Relaxed structures from a DFT study of C on N's site in YAl3N4 (Cm)

They can include metastable forms and reference structures, such as a clean host or a free molecule. Learned potentials proposed many of the starting structures, and made any amorphous part.

A periodic cell (Al54CN71Y18, charge +1), relaxed in r2SCAN:
144
Lattice="-6.4205 -3.2708 -10.0826 -5.9223 -11.4476 0.0128 -11.8446 6.5415 0.0256" pbc="T T T"
Y -12.336 -11.438 -10.054
Y -12.339 -8.17 -10.055
Y -12.331 -4.898 -10.055
Y -18.253 -0.022 -10.055
Y -24.167 -8.183 -10.04
Y -18.23 -9.687 -9.835
Y -18.21 -6.664 -9.818
N -12.21 -13.083 -8.718
N -15.32 -9.882 -8.65
N -12.185 -9.798 -8.703
N -12.177 -6.539 -8.705
N -18.122 -4.931 -8.678
N -12.204 -3.241 -8.729
N -18.135 -1.669 -8.71
N -12.209 0.026 -8.709
N -18.137 1.62 -8.71
N -21.398 -8.182 -8.569
N -9.526 -8.175 -8.602
N -15.319 -6.474 -8.648
N -21.39 -4.892 -8.573
N -9.536 -4.908 -8.61
N -15.45 -3.266 -8.607
N -9.53 -1.642 -8.615
N -15.474 -0.016 -8.606
Al -15.974 -8.179 -8.129
Al -10.517 -13.064 -7.961
Al -10.495 -9.791 -7.967
C -17.873 -8.182 -8.027
Al -10.483 -6.545 -7.969
Al -16.38 -4.888 -7.969
Al -10.497 -3.271 -7.981
Al -16.432 -1.648 -7.968
Al -10.469 -0.02 -7.993
Al -16.444 1.609 -7.952
Al -13.628 -9.852 -7.576
Al -13.618 -6.495 -7.574
Al -19.66 -4.876 -7.595
Al -7.775 -4.915 -7.623
Al -13.681 -3.261 -7.612
Al -19.616 -1.638 -7.597
Al -7.771 -1.65 -7.62
Al -13.739 -0.028 -7.614
Al -19.77 -8.179 -7.482
N -13.581 -11.472 -6.604
N -13.707 -8.173 -6.592
N -7.669 -6.551 -6.625
N -19.612 -6.486 -6.573
N -13.565 -4.876 -6.597
N -19.501 -3.265 -6.597
N -7.665 -3.281 -6.636
N -13.568 -1.639 -6.62
N -13.696 1.576 -6.584
N -17.223 -8.18 -6.54
N -11.12 -9.795 -6.1
N -11.116 -6.555 -6.099
N -16.969 -4.899 -6.115
N -11.059 -3.275 -6.107
N -16.983 -1.636 -6.096
N -5.177 -1.636 -6.122
N -11.068 -0.009 -6.14
N -17.028 1.627 -6.102
Al -17.968 -6.447 -5.657
Al -12.051 1.542 -5.667
Al -11.975 -11.45 -5.579
Al -6.052 -6.554 -5.605
Al -11.954 -4.896 -5.565
Al -17.879 -3.259 -5.584
Al -6.057 -3.277 -5.615
Al -11.953 -1.654 -5.596
Al -12.022 -8.171 -5.546
Y -15.347 -8.161 -5.082
Y -9.175 -9.789 -5.019
Y -9.178 -6.535 -5.011
Y -15.045 -4.907 -4.97
Y -9.14 -3.286 -5.001
Y -15.052 -1.657 -4.992
Y -3.292 -1.622 -4.975
Y -9.153 -0.01 -5.007
Y -15.148 1.614 -4.949
N -8.986 -11.414 -3.662
N -8.999 -8.16 -3.657
N -14.89 -6.607 -3.689
N -8.998 -1.648 -3.655
N -8.995 1.701 -3.747
N -18.135 -6.555 -3.603
N -6.308 -6.549 -3.558
N -9.016 -4.916 -3.632
N -14.873 -3.279 -3.616
N -6.319 -3.277 -3.567
N -14.898 -0.031 -3.639
N -6.328 0.009 -3.57
N -12.212 1.65 -3.612
N -14.907 3.266 -3.642
N -12.215 -8.173 -3.524
N -12.235 -4.913 -3.522
N -18.144 -3.273 -3.547
N -12.226 -1.643 -3.546
Al -7.296 1.669 -2.969
Al -7.279 -8.182 -2.947
Al -13.187 -6.565 -2.896
Al -19.118 -4.896 -2.924
Al -7.284 -4.916 -2.935
Al -13.168 -3.279 -2.86
Al -7.277 -1.63 -2.943
Al -13.187 -0.012 -2.926
Al -13.193 3.267 -2.947
Al -16.371 -6.546 -2.562
Al -4.55 -3.277 -2.561
Al -4.551 0.013 -2.566
Al -10.444 1.649 -2.578
Al -10.476 -8.165 -2.525
Al -10.491 -4.911 -2.505
Al -16.381 -3.274 -2.544
Al -10.482 -1.648 -2.541
Al -16.382 -0.022 -2.529
N -10.338 -9.816 -1.566
N -16.242 -4.921 -1.576
N -4.421 -4.917 -1.586
N -4.423 -1.633 -1.596
N -10.338 0.019 -1.605
N -10.336 3.281 -1.588
N -10.391 -6.545 -1.479
N -10.394 -3.264 -1.488
N -16.247 -1.657 -1.543
N -7.829 -8.196 -1.089
N -7.845 -4.905 -1.069
N -7.828 -1.615 -1.087
N -13.751 -0.001 -1.053
N -1.902 -0.013 -1.089
N -7.857 1.646 -1.1
N -13.753 3.264 -1.068
N -13.708 -6.534 -1
N -13.692 -3.287 -0.968
Al -8.72 -9.826 -0.56
Al -8.707 -6.571 -0.586
Al -8.708 -3.239 -0.589
Al -2.8 -1.643 -0.573
Al -8.726 0.014 -0.577
Al -8.72 3.285 -0.553
Al -14.638 -4.91 -0.538
Al -14.627 -1.649 -0.519
Al -14.645 1.631 -0.539
Y -11.821 -0.04 0.019
Y -5.932 1.671 -0.004

A periodic cell (Al54CN71Y18, charge +3), relaxed in r2SCAN:
144
Lattice="-6.4205 -3.2708 -10.0826 -5.9223 -11.4476 0.0128 -11.8446 6.5415 0.0256" pbc="T T T"
Y -12.378 -8.173 -10.065
Y -12.343 -4.888 -10.054
Y -12.344 -1.572 -10.063
Y -18.275 -3.331 -10.031
Y -18.341 -9.649 -9.882
Y -18.335 -6.699 -9.86
C -20.456 -8.176 -8.916
N -12.226 -13.079 -8.729
N -12.176 -9.824 -8.724
N -12.188 -6.542 -8.724
N -18.1 -4.995 -8.689
N -12.2 -3.222 -8.73
N -18.114 -1.667 -8.7
N -12.187 0.1 -8.718
N -18.159 1.604 -8.709
N -15.415 -9.831 -8.579
N -9.515 -8.173 -8.6
N -15.423 -6.531 -8.568
N -9.54 -4.902 -8.607
N -15.449 -3.276 -8.572
N -9.539 -1.628 -8.604
N -21.359 -4.918 -8.538
N -15.443 0.005 -8.545
N -21.539 -8.201 -8.394
Al -10.483 -9.772 -7.972
Al -16.162 -8.184 -7.959
Al -10.49 -6.543 -7.982
Al -10.5 -3.264 -7.978
Al -10.466 -0.003 -7.962
Al -10.669 -12.823 -7.855
Al -16.379 -4.902 -7.937
Al -16.42 -1.677 -7.946
Al -16.597 1.371 -7.837
Al -13.625 -9.839 -7.581
Al -13.628 -6.524 -7.585
Al -19.581 -4.904 -7.562
Al -7.804 -4.91 -7.611
Al -13.667 -3.255 -7.61
Al -19.601 -1.638 -7.584
Al -7.792 -1.649 -7.614
Al -13.653 -0.001 -7.576
Al -18.729 -8.186 -7.161
N -13.539 -11.465 -6.609
N -13.604 -8.182 -6.616
N -19.335 -6.53 -6.576
N -7.649 -6.547 -6.613
N -13.541 -4.888 -6.63
N -19.471 -3.284 -6.596
N -7.638 -3.275 -6.623
N -13.531 -1.621 -6.61
N -13.413 1.615 -6.57
N -17.06 -8.178 -6.154
N -11.066 -9.813 -6.104
N -11.084 -6.556 -6.116
N -16.914 -4.853 -6.058
N -11.044 -3.282 -6.107
N -16.982 -1.621 -6.075
N -5.143 -1.618 -6.062
N -10.988 -0.042 -6.087
N -17.006 1.606 -6.035
Al -11.956 -8.187 -5.59
Al -11.93 -4.906 -5.611
Al -6.047 -3.276 -5.566
Al -17.863 -3.243 -5.563
Al -11.913 -1.655 -5.586
Al -11.954 -11.429 -5.529
Al -6.062 -6.566 -5.535
Al -17.81 -6.399 -5.455
Al -11.883 1.49 -5.448
Y -9.137 -9.795 -5.003
Y -15.099 -8.187 -4.999
Y -20.925 -6.548 -5.023
Y -9.171 -6.528 -5.006
Y -14.975 -4.884 -4.977
Y -9.133 -3.291 -4.989
Y -15.043 -1.632 -5.004
Y -9.074 -0.046 -4.969
Y -15.022 1.642 -5.041
N -9.001 -11.464 -3.682
N -9.039 -8.154 -3.65
N -14.919 0.021 -3.666
N -9.01 1.641 -3.668
N -14.926 3.266 -3.686
N -12.243 -8.207 -3.568
N -14.908 -6.556 -3.648
N -12.262 -4.906 -3.558
N -9.053 -4.915 -3.612
N -14.892 -3.25 -3.618
N -6.348 -3.284 -3.553
N -9.018 -1.682 -3.61
N -12.222 -1.608 -3.56
N -6.36 -0.009 -3.552
N -18.173 -6.536 -3.531
N -6.355 -6.542 -3.537
N -18.204 -3.248 -3.545
N -12.231 1.625 -3.518
Al -13.146 -6.606 -2.98
Al -13.134 -3.202 -2.965
Al -7.31 -11.426 -2.918
Al -7.334 -8.155 -2.925
Al -7.328 -4.909 -2.907
Al -7.302 -1.662 -2.897
Al -13.221 -0.003 -2.902
Al -7.298 1.627 -2.921
Al -13.233 3.26 -2.919
Al -16.437 -6.572 -2.581
Al -4.564 -3.275 -2.581
Al -16.46 -3.221 -2.608
Al -16.413 0.018 -2.557
Al -4.57 -0.016 -2.583
Al -10.503 -8.181 -2.526
Al -10.529 -4.907 -2.505
Al -10.493 -1.645 -2.505
Al -10.466 1.622 -2.528
N -16.309 -4.895 -1.661
N -10.365 -9.837 -1.58
N -4.448 -4.905 -1.587
N -16.294 -1.632 -1.57
N -4.437 -1.641 -1.599
N -10.367 3.283 -1.568
N -10.477 -6.547 -1.468
N -10.47 -3.279 -1.451
N -10.358 0.005 -1.545
Al -14.555 -4.889 -1.172
N -7.907 -8.17 -1.066
N -13.735 -6.567 -1.125
N -13.717 -3.226 -1.111
N -1.904 0.001 -1.063
N -7.864 1.643 -1.054
N -13.796 3.266 -1.071
N -7.908 -4.91 -1.043
N -7.87 -1.648 -1.034
N -13.782 -0.003 -1.043
Al -2.838 -4.91 -0.562
Al -14.676 -1.628 -0.573
Al -2.827 -1.636 -0.566
Al -8.748 3.272 -0.574
Al -8.755 -9.825 -0.546
Al -8.789 -6.547 -0.541
Al -8.772 -3.265 -0.528
Al -8.74 -0.002 -0.527
Y -5.973 -8.164 -0.01
Y -17.731 -4.92 0.036
Y -11.889 3.226 0.02

A periodic cell (Al54CN71Y18, atomic moments summing to 0.8 μB), relaxed in r2SCAN:
144
Lattice="-6.4205 -3.2708 -10.0826 -5.9223 -11.4476 0.0128 -11.8446 6.5415 0.0256" pbc="T T T"
Y -12.332 -8.178 -10.062
Y -12.329 -4.902 -10.068
Y -12.327 -1.626 -10.054
Y -18.253 -3.294 -10.048
Y -18.25 3.267 -10.048
N -12.206 -13.076 -8.721
N -12.174 -9.818 -8.721
C -18.112 -8.196 -8.695
N -12.174 -6.539 -8.723
N -18.108 -4.945 -8.713
N -12.187 -3.27 -8.718
N -18.109 -1.651 -8.712
N -12.186 0.024 -8.718
N -18.126 1.618 -8.712
N -15.402 -9.827 -8.596
N -21.425 -8.179 -8.58
N -9.514 -8.18 -8.613
N -15.404 -6.534 -8.597
N -21.365 -4.916 -8.588
N -9.52 -4.906 -8.611
N -15.443 -3.277 -8.599
N -9.525 -1.634 -8.61
N -15.448 0 -8.602
Al -10.472 -9.817 -7.984
Al -16.311 -8.18 -7.951
Al -22.352 -6.537 -7.952
Al -10.474 -6.543 -7.984
Al -16.403 -4.919 -7.974
Al -10.481 -3.271 -7.981
Al -16.405 -1.642 -7.973
Al -10.48 0.008 -7.983
Al -16.43 1.624 -7.967
Al -13.649 -9.823 -7.609
Al -19.697 -8.176 -7.592
Al -13.649 -6.534 -7.609
Al -19.592 -4.923 -7.606
Al -7.757 -4.911 -7.628
Al -13.672 -3.27 -7.613
Al -19.592 -1.642 -7.605
Al -7.759 -1.635 -7.624
Al -13.674 0.01 -7.618
N -13.545 -11.451 -6.618
N -13.542 -8.178 -6.636
N -19.484 -6.548 -6.605
N -7.629 -6.549 -6.643
N -13.542 -4.902 -6.623
N -19.468 -3.282 -6.628
N -7.628 -3.275 -6.643
N -13.551 -1.629 -6.635
N -13.561 1.64 -6.622
N -11.045 -9.817 -6.114
N -16.933 -8.181 -6.075
N -11.047 -6.54 -6.115
N -16.975 -4.917 -6.108
N -11.047 -3.267 -6.113
N -16.972 -1.64 -6.104
N -5.131 -1.638 -6.121
N -11.052 0.005 -6.117
N -16.978 1.63 -6.098
Al -11.936 -11.451 -5.592
Al -11.929 -8.179 -5.606
Al -17.855 -6.557 -5.59
Al -11.932 -4.903 -5.599
Al -17.858 -3.279 -5.596
Al -6.018 -3.274 -5.612
Al -11.938 -1.631 -5.607
Al -17.862 -0.007 -5.589
Al -11.933 1.645 -5.604
Y -9.113 -9.82 -5.035
Y -15.013 -8.181 -4.996
Y -9.121 -6.544 -5.028
Y -15.05 -4.907 -5.023
Y -9.12 -3.265 -5.027
Y -15.044 -1.633 -5.02
Y -3.205 -1.635 -5.027
Y -9.127 0.006 -5.028
Y -15.05 1.633 -5.007
N -8.976 -11.444 -3.672
N -8.976 -8.186 -3.69
N -14.904 -6.532 -3.667
N -8.972 -4.904 -3.686
N -14.904 -3.271 -3.675
N -8.973 -1.628 -3.682
N -14.902 -0.004 -3.663
N -8.974 1.627 -3.664
N -14.903 3.266 -3.662
N -12.237 -8.178 -3.563
N -6.312 -6.546 -3.573
N -12.229 -4.905 -3.558
N -18.153 -3.274 -3.552
N -6.308 -3.271 -3.569
N -12.232 -1.634 -3.563
N -6.303 -0.001 -3.566
N -12.235 1.635 -3.558
N -18.157 -6.543 -3.544
Al -7.273 -8.182 -2.946
Al -13.2 -6.537 -2.938
Al -19.114 -4.907 -2.912
Al -7.27 -4.907 -2.943
Al -13.199 -3.269 -2.94
Al -7.269 -1.633 -2.941
Al -13.195 0 -2.929
Al -7.268 1.628 -2.932
Al -13.195 3.27 -2.927
Al -10.459 -8.186 -2.584
Al -16.387 -6.539 -2.56
Al -10.455 -4.905 -2.583
Al -16.385 -3.273 -2.563
Al -4.54 -3.271 -2.58
Al -10.46 -1.627 -2.58
Al -16.388 -0.002 -2.559
Al -4.538 0.003 -2.579
Al -10.467 1.634 -2.571
N -10.342 -9.81 -1.582
N -10.326 -6.546 -1.611
N -16.263 -4.904 -1.573
N -4.421 -4.909 -1.598
N -10.329 -3.264 -1.604
N -16.263 -1.638 -1.577
N -4.415 -1.634 -1.597
N -10.342 0.001 -1.584
N -10.344 3.271 -1.591
N -7.839 -8.18 -1.079
N -13.775 -6.547 -1.072
N -7.837 -4.907 -1.075
N -13.766 -3.268 -1.072
N -7.836 -1.634 -1.074
N -13.759 -0.002 -1.059
N -1.912 0 -1.081
N -7.834 1.635 -1.064
N -13.765 3.268 -1.06
Al -8.725 -9.813 -0.558
Al -8.722 -6.543 -0.563
Al -8.72 -3.27 -0.562
Al -2.801 -1.636 -0.571
Al -8.726 -0.001 -0.559
Al -8.734 3.266 -0.563
Al -14.648 -4.907 -0.544
Al -14.651 -1.636 -0.549
Al -14.65 1.632 -0.548
Y -5.914 -8.177 0.008
Y -11.839 -6.562 -0.037
Y -11.833 -3.289 -0.02
Y -11.839 3.255 0.022

A periodic cell (Al54CN71Y18, charge +2, atomic moments summing to 0.6 μB), relaxed in r2SCAN:
144
Lattice="-6.4205 -3.2708 -10.0826 -5.9223 -11.4476 0.0128 -11.8446 6.5415 0.0256" pbc="T T T"
Y -12.342 -8.166 -10.069
Y -12.326 -4.882 -10.065
Y -18.236 -3.335 -10.054
Y -18.224 -9.662 -9.853
Y -18.199 -6.685 -9.83
N -12.214 -13.087 -8.731
N -15.328 -9.887 -8.657
N -12.187 -9.801 -8.722
N -15.327 -6.465 -8.653
N -12.18 -6.532 -8.722
N -18.113 -4.977 -8.672
N -12.207 -3.223 -8.736
N -18.136 -1.683 -8.713
N -12.202 0.079 -8.704
N -18.142 1.614 -8.72
N -21.391 -8.183 -8.568
N -9.528 -8.177 -8.608
N -21.386 -4.896 -8.573
N -9.541 -4.907 -8.619
N -15.454 -3.266 -8.606
N -9.537 -1.638 -8.622
N -15.471 -0.014 -8.605
Al -15.849 -8.177 -8.081
Al -10.528 -13.058 -7.969
Al -10.5 -9.79 -7.981
Al -10.487 -6.544 -7.983
Al -16.369 -4.885 -7.962
Al -10.499 -3.269 -7.988
Al -16.435 -1.65 -7.968
Al -10.46 -0.019 -7.99
Al -16.456 1.601 -7.958
C -17.823 -8.181 -7.907
Al -13.614 -9.87 -7.584
Al -13.604 -6.475 -7.58
Al -19.662 -4.882 -7.599
Al -7.781 -4.919 -7.631
Al -13.681 -3.25 -7.618
Al -7.773 -1.656 -7.631
Al -19.619 -1.642 -7.602
Al -13.741 -0.02 -7.618
Al -19.815 -8.179 -7.45
N -13.584 -11.481 -6.613
N -17.192 -8.18 -6.574
N -13.759 -8.172 -6.628
N -7.676 -6.555 -6.63
N -19.587 -6.5 -6.575
N -13.566 -4.863 -6.603
N -19.499 -3.276 -6.6
N -7.667 -3.284 -6.646
N -13.561 -1.626 -6.625
N -13.673 1.592 -6.584
N -11.142 -9.791 -6.116
N -11.138 -6.559 -6.115
N -16.962 -4.899 -6.103
N -11.057 -3.275 -6.113
N -16.983 -1.635 -6.097
N -5.177 -1.638 -6.131
N -11.06 -0.006 -6.131
N -17.03 1.624 -6.11
Al -11.978 -11.454 -5.586
Al -12.038 -8.171 -5.559
Al -6.059 -6.556 -5.608
Al -17.984 -6.401 -5.601
Al -11.954 -4.891 -5.573
Al -17.88 -3.252 -5.579
Al -6.061 -3.279 -5.624
Al -11.948 -1.658 -5.595
Al -12.067 1.499 -5.61
Y -15.356 -8.162 -5.052
Y -9.191 -9.784 -5.035
Y -9.195 -6.533 -5.024
Y -15.032 -4.902 -4.964
Y -9.136 -3.288 -5.006
Y -15.05 -1.659 -4.995
Y -3.298 -1.62 -4.982
Y -9.139 -0.016 -5.002
Y -15.156 1.609 -4.953
N -8.99 -11.408 -3.677
N -9.007 -8.158 -3.67
N -14.884 -6.604 -3.683
N -9 -1.654 -3.652
N -8.992 1.697 -3.742
N -14.909 3.265 -3.656
N -18.132 -6.552 -3.604
N -6.309 -6.549 -3.562
N -9.023 -4.921 -3.637
N -14.867 -3.275 -3.612
N -6.323 -3.28 -3.576
N -14.893 -0.031 -3.642
N -6.332 0.006 -3.58
N -12.207 1.651 -3.613
N -12.222 -8.174 -3.538
N -12.236 -4.913 -3.529
N -18.144 -3.27 -3.546
N -12.223 -1.642 -3.547
Al -7.287 -8.178 -2.957
Al -7.289 1.664 -2.967
Al -13.178 -6.566 -2.899
Al -19.129 -4.88 -2.925
Al -7.289 -4.919 -2.943
Al -13.162 -3.276 -2.864
Al -7.275 -1.635 -2.946
Al -13.189 -0.021 -2.918
Al -13.201 3.267 -2.947
Al -16.364 -6.542 -2.552
Al -4.553 -3.28 -2.568
Al -4.556 0.013 -2.574
Al -10.435 1.646 -2.566
Al -10.482 -8.171 -2.538
Al -10.498 -4.91 -2.516
Al -16.38 -3.271 -2.546
Al -10.484 -1.644 -2.543
Al -16.382 -0.025 -2.533
N -10.349 -9.817 -1.574
N -16.232 -4.918 -1.573
N -4.419 -4.919 -1.594
N -4.424 -1.635 -1.61
N -10.339 0.02 -1.6
N -10.332 3.284 -1.587
N -10.41 -6.549 -1.482
N -10.408 -3.262 -1.484
N -16.239 -1.658 -1.544
N -7.84 -8.195 -1.099
N -7.857 -4.906 -1.073
N -7.829 -1.617 -1.089
N -1.91 -0.01 -1.098
N -7.851 1.646 -1.097
N -13.755 3.265 -1.076
N -13.69 -6.537 -0.996
N -13.669 -3.286 -0.962
N -13.742 -0.002 -1.049
Al -8.729 -9.825 -0.569
Al -8.713 -6.573 -0.596
Al -8.707 -3.237 -0.596
Al -2.805 -1.643 -0.582
Al -8.721 0.013 -0.575
Al -8.716 3.282 -0.551
Al -14.633 -4.909 -0.541
Al -14.624 -1.648 -0.518
Al -14.646 1.629 -0.543
Y -5.923 -8.172 0.011
Y -5.926 1.7 0.003
Y -11.837 3.236 0.024
Y -11.831 6.529 0.02

A periodic cell (Al54CN71Y18, charge +5), relaxed in r2SCAN:
144
Lattice="-6.4205 -3.2708 -10.0826 -5.9223 -11.4476 0.0128 -11.8446 6.5415 0.0256" pbc="T T T"
Y -18.253 -3.316 -10.048
Y -18.257 -9.659 -9.911
Y -18.213 -6.675 -9.849
N -12.226 -13.063 -8.756
N -12.189 -9.82 -8.77
N -12.201 -6.539 -8.766
N -15.46 -9.84 -8.659
C -20.286 -8.179 -8.704
N -18.106 -4.982 -8.694
N -12.207 -3.225 -8.749
N -18.116 -1.662 -8.706
N -12.206 0.109 -8.74
N -18.158 1.597 -8.729
N -9.526 -8.169 -8.627
N -15.467 -6.517 -8.642
N -9.546 -4.911 -8.641
N -15.447 -3.268 -8.598
N -9.544 -1.636 -8.648
N -15.442 -0.001 -8.565
N -21.363 -4.894 -8.543
N -21.442 -8.204 -8.42
Al -10.503 -9.752 -8.012
Al -10.501 -6.547 -8.027
Al -16.365 -4.874 -7.953
Al -10.5 -3.276 -8.007
Al -16.421 -1.674 -7.954
Al -10.465 -0.022 -8
Al -10.686 -12.78 -7.874
Al -16.608 1.345 -7.856
Al -15.681 -8.183 -7.773
Al -7.801 -1.665 -7.653
Al -13.598 -9.904 -7.618
Al -13.604 -6.454 -7.62
Al -19.61 -4.861 -7.591
Al -7.808 -4.916 -7.637
Al -13.678 -3.244 -7.636
Al -19.61 -1.625 -7.602
Al -13.683 -0.03 -7.607
Al -18.873 -8.183 -6.921
N -13.891 -8.182 -6.746
N -7.641 -3.278 -6.662
N -13.557 -11.489 -6.639
N -19.349 -6.482 -6.573
N -7.665 -6.544 -6.624
N -13.561 -4.868 -6.637
N -19.477 -3.267 -6.606
N -13.541 -1.625 -6.615
N -13.432 1.574 -6.557
N -17.079 -8.175 -6.338
N -11.17 -6.581 -6.161
N -11.155 -9.787 -6.15
N -16.888 -4.81 -6.077
N -11.038 -3.3 -6.134
N -16.963 -1.605 -6.082
N -5.149 -1.607 -6.09
N -10.981 -0.079 -6.131
N -17.015 1.61 -6.064
Al -11.979 -11.437 -5.551
Al -11.999 -8.186 -5.586
Al -6.071 -6.565 -5.55
Al -11.94 -4.898 -5.628
Al -6.052 -3.276 -5.604
Al -17.868 -3.21 -5.578
Al -11.91 -1.682 -5.612
Al -17.809 -6.305 -5.483
Al -11.885 1.399 -5.469
Y -9.189 -9.795 -5.056
Y -9.22 -6.53 -5.058
Y -20.961 -6.538 -5.013
Y -14.96 -4.88 -4.953
Y -9.12 -3.293 -5.016
Y -15.031 -1.681 -4.984
Y -9.073 -0.052 -4.991
Y -15.066 1.593 -5.03
Y -15.203 -8.163 -4.906
N -8.984 -11.441 -3.713
N -9.028 -8.159 -3.709
N -9.032 -4.932 -3.655
N -14.889 -0.02 -3.673
N -8.992 1.631 -3.683
N -14.895 3.248 -3.723
N -12.254 -8.211 -3.609
N -6.326 -6.55 -3.555
N -18.137 -6.541 -3.577
N -14.872 -6.53 -3.599
N -12.23 -4.91 -3.569
N -6.328 -3.291 -3.589
N -18.175 -3.244 -3.565
N -8.991 -1.685 -3.637
N -12.187 -1.611 -3.578
N -6.344 -0.009 -3.584
N -12.187 1.618 -3.554
N -14.834 -3.289 -3.542
Al -7.325 -8.156 -2.974
Al -13.097 -6.606 -2.972
Al -7.306 -4.922 -2.953
Al -13.209 3.248 -2.952
Al -7.297 -11.406 -2.944
Al -13.06 -3.198 -2.946
Al -7.276 -1.669 -2.93
Al -13.192 -0.019 -2.914
Al -7.28 1.616 -2.939
Al -10.47 -8.197 -2.561
Al -16.439 -6.559 -2.57
Al -4.545 -3.287 -2.614
Al -16.456 -3.219 -2.605
Al -16.389 -0.002 -2.565
Al -4.555 -0.015 -2.611
Al -10.497 -4.911 -2.543
Al -10.461 -1.636 -2.533
Al -10.437 1.611 -2.524
N -16.303 -4.892 -1.663
N -10.361 -9.84 -1.614
N -4.424 -4.913 -1.621
N -16.251 -1.644 -1.572
N -4.413 -1.649 -1.648
N -10.335 -0.001 -1.558
N -10.34 3.287 -1.589
N -10.465 -6.564 -1.517
N -10.447 -3.276 -1.487
Al -14.517 -4.872 -1.317
N -7.902 -8.178 -1.118
N -13.665 -6.54 -1.086
N -7.9 -4.915 -1.086
N -7.843 -1.643 -1.066
N -13.755 -0.009 -1.057
N -1.889 -0.002 -1.097
N -7.846 1.649 -1.075
N -13.776 3.26 -1.107
N -13.621 -3.25 -1.041
Al -8.746 -9.832 -0.585
Al -8.767 -6.557 -0.594
Al -8.739 -3.26 -0.579
Al -14.638 -1.639 -0.567
Al -2.808 -1.642 -0.607
Al -14.664 1.627 -0.567
Al -8.722 3.283 -0.579
Al -8.716 0.001 -0.545
Y -5.974 -8.169 -0.061
Y -17.717 -4.92 0.025
Y -5.949 -4.896 -0.036
Y -5.891 -1.606 -0.014
Y -5.907 1.694 -0.004
Y -11.877 3.222 -0.004

A periodic cell (Al54CN71Y18, charge +4, atomic moments summing to 0.6 μB), relaxed in r2SCAN:
144
Lattice="-6.4205 -3.2708 -10.0826 -5.9223 -11.4476 0.0128 -11.8446 6.5415 0.0256" pbc="T T T"
Y -18.273 -3.322 -10.041
Y -18.296 -9.645 -9.873
Y -18.291 -6.694 -9.841
N -12.175 -9.826 -8.76
C -20.423 -8.166 -8.822
N -12.19 -6.537 -8.755
N -12.226 -13.068 -8.749
N -18.091 -4.983 -8.697
N -12.202 -3.22 -8.741
N -18.115 -1.663 -8.703
N -12.184 0.1 -8.729
N -18.163 1.594 -8.719
N -15.418 -9.845 -8.615
N -9.519 -8.174 -8.617
N -15.42 -6.509 -8.598
N -9.542 -4.907 -8.628
N -15.443 -3.263 -8.581
N -9.539 -1.636 -8.633
N -21.353 -4.911 -8.542
N -15.437 0.009 -8.55
N -21.54 -8.203 -8.402
Al -10.488 -9.768 -8.002
Al -10.492 -6.545 -8.015
Al -10.498 -3.27 -7.996
Al -10.456 -0.017 -7.98
Al -10.675 -12.809 -7.871
Al -16.366 -4.881 -7.945
Al -16.421 -1.67 -7.948
Al -15.757 -8.18 -7.771
Al -16.603 1.366 -7.848
Al -13.601 -9.899 -7.616
Al -13.607 -6.46 -7.615
Al -19.582 -4.887 -7.581
Al -7.808 -4.914 -7.624
Al -13.669 -3.238 -7.623
Al -7.794 -1.664 -7.641
Al -19.604 -1.632 -7.592
Al -13.653 -0.008 -7.591
Al -18.713 -8.184 -7.085
N -13.8 -8.183 -6.719
N -13.543 -11.488 -6.628
N -19.301 -6.522 -6.598
N -7.659 -6.546 -6.617
N -13.546 -4.865 -6.631
N -19.476 -3.28 -6.602
N -7.632 -3.277 -6.644
N -13.53 -1.614 -6.608
N -13.379 1.615 -6.584
N -17.007 -8.175 -6.203
N -11.146 -6.572 -6.152
N -11.129 -9.795 -6.139
N -16.896 -4.827 -6.065
N -11.034 -3.287 -6.121
N -16.977 -1.61 -6.077
N -5.131 -1.611 -6.076
N -10.974 -0.061 -6.106
N -17.001 1.61 -6.046
Al -12.003 -8.185 -5.616
Al -11.932 -4.894 -5.619
Al -6.042 -3.274 -5.584
Al -17.868 -3.225 -5.57
Al -11.906 -1.664 -5.593
Al -11.964 -11.44 -5.544
Al -6.066 -6.559 -5.54
Al -17.784 -6.361 -5.469
Al -11.855 1.457 -5.453
Y -15.016 1.626 -5.064
Y -9.177 -9.793 -5.039
Y -20.913 -6.549 -5.043
Y -9.211 -6.526 -5.04
Y -14.964 -4.876 -4.963
Y -9.118 -3.289 -5.003
Y -15.04 -1.646 -4.998
Y -9.064 -0.05 -4.978
Y -15.1 -8.161 -4.892
N -9 -11.458 -3.716
N -9.043 -8.153 -3.689
N -14.908 0.018 -3.683
N -9.005 1.62 -3.657
N -14.915 3.257 -3.718
N -12.277 -8.207 -3.608
N -18.162 -6.535 -3.557
N -14.888 -6.505 -3.587
N -12.245 -4.902 -3.563
N -9.05 -4.925 -3.636
N -14.87 -3.26 -3.584
N -6.344 -3.288 -3.573
N -18.198 -3.241 -3.559
N -9.01 -1.684 -3.619
N -12.207 -1.604 -3.566
N -6.355 -0.012 -3.574
N -6.348 -6.546 -3.548
N -12.212 1.628 -3.533
Al -7.339 -8.153 -2.955
Al -13.111 -6.593 -2.96
Al -13.101 -3.192 -2.959
Al -7.312 -11.413 -2.942
Al -7.323 -4.917 -2.935
Al -7.293 -1.668 -2.913
Al -13.212 -0.003 -2.915
Al -7.289 1.611 -2.923
Al -13.228 3.257 -2.937
Al -16.456 -6.555 -2.569
Al -4.557 -3.28 -2.61
Al -16.469 -3.211 -2.613
Al -16.405 0.018 -2.572
Al -4.564 -0.022 -2.607
Al -10.493 -8.187 -2.55
Al -10.515 -4.904 -2.519
Al -10.48 -1.639 -2.512
Al -10.459 1.616 -2.518
N -16.321 -4.881 -1.663
N -10.37 -9.84 -1.611
N -4.443 -4.904 -1.608
N -16.274 -1.629 -1.581
N -4.425 -1.646 -1.63
N -10.353 3.291 -1.577
N -10.483 -6.556 -1.493
N -10.465 -3.278 -1.459
N -10.35 0.004 -1.543
Al -14.545 -4.881 -1.275
N -7.912 -8.17 -1.098
N -13.693 -6.546 -1.091
N -7.911 -4.912 -1.068
N -13.673 -3.236 -1.086
N -13.775 -0.002 -1.059
N -1.902 0.004 -1.091
N -7.854 1.648 -1.059
N -13.791 3.264 -1.093
N -7.86 -1.645 -1.05
Al -8.755 -9.826 -0.577
Al -8.785 -6.55 -0.572
Al -2.836 -4.911 -0.583
Al -14.659 -1.633 -0.58
Al -2.818 -1.636 -0.595
Al -8.732 3.284 -0.572
Al -8.762 -3.26 -0.55
Al -8.729 0.002 -0.53
Y -5.981 -8.17 -0.05
Y -17.737 -4.924 0.033
Y -5.959 -4.9 -0.016
Y -5.904 -1.603 -0.002
Y -5.911 1.699 0.005
Y -11.89 3.223 0.005
